Relaxed crystal structures

Ca3AgSi5 (P-62m), relaxed in r2SCAN:
{"group": "P-62m", "cell": {"a": 7.084, "c": 4.352}, "sites": [["Ca", "3g", 0.6576, 0, 0.5], ["Ag", "1a", 0, 0, 0], ["Si", "3f", 0.3406, 0, 0], ["Si", "2c", "1/3", "2/3", 0]]}

Ca2Ag2Be15 (R-3m), relaxed in r2SCAN:
{"group": "R-3m", "cell": {"a": 8.089, "c": 11.561}, "sites": [["Ca", "6c", 0, 0, 0.3508], ["Ag", "6c", 0, 0, 0.1117], ["Be", "9d", 0.5, 0, 0.5], ["Be", "18f", 0.2899, 0, 0], ["Be", "18h", 0.5004, 0.4996, 0.1608]]}

Ca4AgSi4 (Immm), relaxed in r2SCAN:
{"group": "Immm", "cell": {"a": 4.48, "b": 23.741, "c": 3.87}, "sites": [["Ag", "2a", 0, 0, 0], ["Si", "4g", 0, 0.1072, 0], ["Si", "4h", 0, 0.1685, 0.5], ["Ca", "4g", 0, 0.4267, 0], ["Ca", "4h", 0, 0.2997, 0.5]]}

Li2AgCd (Fm-3m), relaxed in r2SCAN:
{"group": "Fm-3m", "cell": {"a": 6.42}, "sites": [["Li", "8c", 0.25, 0.25, 0.25], ["Ag", "4a", 0, 0, 0], ["Cd", "4b", 0.5, 0.5, 0.5]]}

AgCdAl8 (P4mm), relaxed in r2SCAN:
{"group": "P4mm", "cell": {"a": 2.883, "c": 19.997}, "sites": [["Ag", "1a", 0, 0, 0], ["Al", "1b", 0.5, 0.5, 0.0964], ["Al", "1a", 0, 0, 0.1943], ["Al", "1b", 0.5, 0.5, 0.292], ["Al", "1a", 0, 0, 0.3893], ["Al", "1b", 0.5, 0.5, 0.486], ["Al", "1a", 0, 0, 0.5832], ["Al", "1b", 0.5, 0.5, 0.68], ["Al", "1a", 0, 0, 0.7772], ["Cd", "1b", 0.5, 0.5, 0.8884]]}

AgCdAl8 (R3m), relaxed in r2SCAN:
{"group": "R3m", "cell": {"a": 2.872, "c": 69.929}, "sites": [["Ag", "3a", 0, 0, 0], ["Al", "3a", 0, 0, 0.3652], ["Al", "3a", 0, 0, 0.731], ["Al", "3a", 0, 0, 0.0968], ["Al", "3a", 0, 0, 0.4628], ["Al", "3a", 0, 0, 0.8289], ["Al", "3a", 0, 0, 0.1947], ["Al", "3a", 0, 0, 0.5607], ["Al", "3a", 0, 0, 0.9268], ["Cd", "3a", 0, 0, 0.2972]]}

AgCdAl8 (P-3m1), relaxed in r2SCAN:
{"group": "P-3m1", "cell": {"a": 2.861, "c": 46.986}, "sites": [["Ag", "2d", "1/3", "2/3", 0.0254], ["Cd", "2d", "2/3", "1/3", 0.0791], ["Al", "2c", 0, 0, 0.1344], ["Al", "2d", "1/3", "2/3", 0.1834], ["Al", "2d", "2/3", "1/3", 0.2322], ["Al", "2c", 0, 0, 0.2809], ["Al", "2d", "1/3", "2/3", 0.3296], ["Al", "2d", "2/3", "1/3", 0.3783], ["Al", "2c", 0, 0, 0.427], ["Al", "2d", "1/3", "2/3", 0.4757]]}

AgCdAl8 (R3m), relaxed in PBEsol:
{"group": "R3m", "cell": {"a": 2.873, "c": 70.059}, "sites": [["Ag", "3a", 0, 0, 0], ["Al", "3a", 0, 0, 0.698], ["Al", "3a", 0, 0, 0.3973], ["Al", "3a", 0, 0, 0.0966], ["Al", "3a", 0, 0, 0.7963], ["Al", "3a", 0, 0, 0.4958], ["Al", "3a", 0, 0, 0.1953], ["Al", "3a", 0, 0, 0.8948], ["Al", "3a", 0, 0, 0.5946], ["Cd", "3a", 0, 0, 0.2979]]}

Ti6AgCd (Pm-3), relaxed in r2SCAN:
{"group": "Pm-3", "cell": {"a": 5.168}, "sites": [["Ag", "1a", 0, 0, 0], ["Cd", "1b", 0.5, 0.5, 0.5], ["Ti", "6f", 0.2502, 0, 0.5]]}

AgCdAl8 (P3m1), relaxed in PBEsol:
{"group": "P3m1", "cell": {"a": 2.884, "c": 23.224}, "sites": [["Ag", "1a", 0, 0, 0], ["Al", "1b", "1/3", "2/3", 0.0939], ["Al", "1c", "2/3", "1/3", 0.1914], ["Al", "1a", 0, 0, 0.2891], ["Al", "1b", "1/3", "2/3", 0.3888], ["Al", "1a", 0, 0, 0.4888], ["Al", "1b", "1/3", "2/3", 0.5878], ["Al", "1c", "2/3", "1/3", 0.6859], ["Al", "1a", 0, 0, 0.7847], ["Cd", "1b", "1/3", "2/3", 0.8938]]}

Ca2AgAl7 (P4mm), relaxed in PBEsol:
{"group": "P4mm", "cell": {"a": 4.188, "c": 11.564}, "sites": [["Ca", "1a", 0, 0, 0], ["Ca", "1b", 0.5, 0.5, 0.4973], ["Al", "2c", 0.5, 0, 0.2494], ["Al", "2c", 0.5, 0, 0.7471], ["Ag", "1a", 0, 0, 0.3855], ["Al", "1a", 0, 0, 0.6036], ["Al", "1b", 0.5, 0.5, 0.888], ["Al", "1b", 0.5, 0.5, 0.1085]]}

AgCdAl7 (P-3m1), relaxed in PBEsol:
{"group": "P-3m1", "cell": {"a": 2.885, "c": 41.883}, "sites": [["Ag", "2d", "1/3", "2/3", 0.0278], ["Cd", "2c", 0, 0, 0.0859], ["Al", "2d", "1/3", "2/3", 0.1464], ["Al", "2d", "2/3", "1/3", 0.2012], ["Al", "2c", 0, 0, 0.2556], ["Al", "2d", "1/3", "2/3", 0.3101], ["Al", "2d", "2/3", "1/3", 0.3643], ["Al", "2c", 0, 0, 0.4186], ["Al", "2d", "1/3", "2/3", 0.4728]]}

Ca2AgAl3 (R-3m), relaxed in r2SCAN:
{"group": "R-3m", "cell": {"a": 5.633, "c": 13.806}, "sites": [["Ca", "6c", 0, 0, 0.3758], ["Ag", "3a", 0, 0, 0], ["Al", "9d", 0.5, 0, 0.5]]}

Ca3AgAl5 (P-3m1), relaxed in PBEsol:
{"group": "P-3m1", "cell": {"a": 5.622, "c": 13.637}, "sites": [["Ca", "2c", 0, 0, 0.3756], ["Ca", "2d", "1/3", "2/3", 0.043], ["Ca", "2d", "1/3", "2/3", 0.2914], ["Ag", "2d", "1/3", "2/3", 0.6661], ["Al", "1a", 0, 0, 0], ["Al", "3f", 0.5, 0, 0.5], ["Al", "6i", 0.8326, 0.1674, 0.1676]]}
